Relaxed surfaces of Bi2O3 (P-421c)

Miller indices refer to the conventional cell with roughly a = 7.7 Å, c = 5.6 Å. A slab's termination, or an adsorbate's site, needn't be the most stable one. Unless it was free, the lattice is the bulk crystal's, which may come from another functional.

A (101) slab (24 Bi and 36 O atoms), relaxed in r2SCAN+rVV10:
60
Lattice="7.7543 0 0 0 9.5435 0 0 0 27.8262" pbc="T T F"
Bi 7.692 0.668 7.345
O 0.091 8.211 7.683
Bi 5.93 4.014 8.307
Bi 1.912 3.843 8.434
O 6.01 1.183 8.459
O 1.407 1.39 8.633
O 1.758 5.954 8.618
O 6.027 6.018 8.771
O 3.945 3.898 8.888
Bi 3.89 7.148 9.283
Bi 0.191 7.177 9.457
O 6.445 3.483 10.236
O 2.184 8.214 10.186
O 1.695 3.689 10.48
O 7.625 9.42 10.479
Bi 5.865 0.96 10.584
O 5.013 8.492 10.569
Bi 1.771 0.7 10.729
O 3.858 6.056 11.104
Bi 3.782 4.032 11.629
Bi 7.695 4.131 11.884
O 0.032 2.048 12.152
Bi 5.774 7.396 12.508
Bi 2.007 7.08 12.8
O 5.591 4.474 12.904
O 1.524 9.305 12.957
O 2.5 4.724 13.184
O 6.113 9.406 13.159
O 3.908 7.716 13.429
Bi 3.986 0.891 13.844
Bi 0.109 1.01 13.983
O 0.031 3.727 14.397
O 6.377 6.72 14.642
O 2.236 2.038 14.667
O 5.402 2.139 14.869
O 1.714 6.97 14.922
Bi 5.884 4.363 15.027
Bi 1.897 4.048 15.319
O 3.909 9.396 15.675
Bi 3.818 7.313 15.942
Bi 7.659 7.412 16.197
O 7.735 5.388 16.722
Bi 5.648 1.2 17.097
Bi 1.988 0.94 17.242
O 3.748 2.024 17.347
O 1.136 2.952 17.257
O 5.572 7.755 17.346
O 6.061 3.23 17.64
O 2.567 7.961 17.59
Bi 4.068 4.267 18.37
Bi 0.013 4.296 18.543
O 0.067 7.546 18.938
O 2.15 5.426 19.055
O 5.284 0.51 19.194
O 5.635 5.49 19.208
O 2.133 0.717 19.367
Bi 5.789 7.601 19.392
Bi 2.052 7.43 19.519
O 3.968 3.233 20.144
Bi 3.815 1.232 20.481

A (110) slab (16 Bi and 24 O atoms), relaxed in r2SCAN+rVV10 with the first 12 atoms held:
40
Lattice="5.5634 0 0 0 10.9662 0 0 0 25.1532" pbc="T T F"
Bi 1.303 1.281 11.053
Bi 4.085 4.202 11.053
Bi 1.479 7.006 11.295
Bi 4.26 9.443 11.295
O 5.363 7.643 12.44
O 2.581 8.806 12.44
O 2.581 2.16 12.713
O 5.363 3.323 12.713
Bi 4.26 1.523 13.858
Bi 1.479 3.96 13.858
Bi 4.085 6.765 14.1
Bi 1.303 9.685 14.1
O 1.968 7.332 7.571
O 4.75 9.117 7.571
Bi 3.952 7.17 8.185
Bi 1.17 9.279 8.185
Bi 4.035 1.167 8.728
Bi 1.254 4.316 8.728
O 0.238 0.269 9.271
O 3.02 5.214 9.271
O 2.186 2.745 9.835
O 4.968 2.738 9.835
O 3.316 8.088 9.999
O 0.534 8.361 9.999
O 3.031 0.204 10.304
O 0.249 5.279 10.304
O 0.249 5.687 14.85
O 3.031 10.762 14.85
O 0.534 2.605 15.154
O 3.316 2.878 15.154
O 2.186 8.221 15.318
O 4.968 8.228 15.318
O 3.02 5.752 15.882
O 0.238 10.697 15.882
Bi 1.254 6.651 16.425
Bi 4.035 9.799 16.425
Bi 1.17 1.687 16.968
Bi 3.952 3.796 16.968
O 4.75 1.849 17.583
O 1.968 3.634 17.583

A (100) slab (16 Bi and 24 O atoms), relaxed in r2SCAN+rVV10:
40
Lattice="5.5634 0 0 0 7.7543 0 0 0 30.5984" pbc="T T F"
O 0.586 2.655 7.275
Bi 4.241 3.326 7.54
O 3.4 1.593 8.321
Bi 1.471 1.888 9.123
O 4.982 4.003 9.43
O 2.221 3.831 9.583
Bi 1.189 5.644 9.735
O 2.927 6.157 10.857
O 2.577 1.507 11.19
Bi 4.003 4.073 11.289
Bi 4.242 0.25 11.429
O 0.204 5.379 11.579
O 5.308 2.277 11.967
Bi 1.468 1.924 13.149
O 3.36 0.004 13.345
O 0.581 0.025 13.364
Bi 1.524 5.912 13.559
O 5.328 5.496 14.695
O 0.213 2.44 15.055
Bi 4.28 7.555 15.223
Bi 4.065 3.678 15.375
O 2.569 6.317 15.543
O 3.017 1.619 15.903
Bi 1.257 2.035 17.039
O 2.2 3.903 17.235
O 4.985 3.881 17.254
Bi 1.314 5.801 17.45
O 3.037 6.154 18.631
O 2.577 1.502 19.019
Bi 4.103 4.127 19.169
Bi 4.342 0.196 19.309
O 0.205 5.384 19.409
O 5.418 2.28 19.741
Bi 1.593 1.767 20.863
O 0.561 7.708 21.016
O 3.363 0.126 21.168
Bi 1.31 5.765 21.475
O 4.945 5.47 22.278
Bi 4.105 7.203 23.058
O 2.195 6.532 23.323

A (001) slab (16 Bi and 24 O atoms), relaxed in r2SCAN+rVV10:
40
Lattice="7.7543 0 0 0 7.7543 0 0 0 25.7621" pbc="T T F"
Bi 7.653 1.834 7.473
Bi 0.101 5.92 7.473
O 0 3.877 7.76
O 6.049 1.783 8.721
O 1.705 5.972 8.721
O 1.225 1.477 8.97
O 6.53 6.278 8.97
O 3.877 0 9.26
Bi 1.965 3.669 10.034
Bi 5.789 4.086 10.034
Bi 5.656 0.277 10.219
Bi 2.098 7.477 10.219
O 0 3.877 10.794
O 5.192 2.367 11.335
O 2.562 5.387 11.335
O 2.185 2.402 11.739
O 5.569 5.352 11.739
O 3.877 0 12.136
Bi 0.113 1.975 12.707
Bi 7.641 5.779 12.707
Bi 3.99 1.902 13.055
Bi 3.764 5.852 13.055
O 0 3.877 13.626
O 6.062 1.475 14.023
O 1.692 6.279 14.023
O 1.315 1.51 14.427
O 6.439 6.244 14.427
O 3.877 0 14.968
Bi 1.779 3.6 15.543
Bi 5.976 4.154 15.543
Bi 5.842 0.208 15.728
Bi 1.912 7.546 15.728
O 0 3.877 16.503
O 5.102 2.4 16.792
O 2.652 5.354 16.792
O 2.172 2.094 17.041
O 5.582 5.66 17.041
O 3.877 0 18.002
Bi 3.776 2.043 18.289
Bi 3.979 5.711 18.289
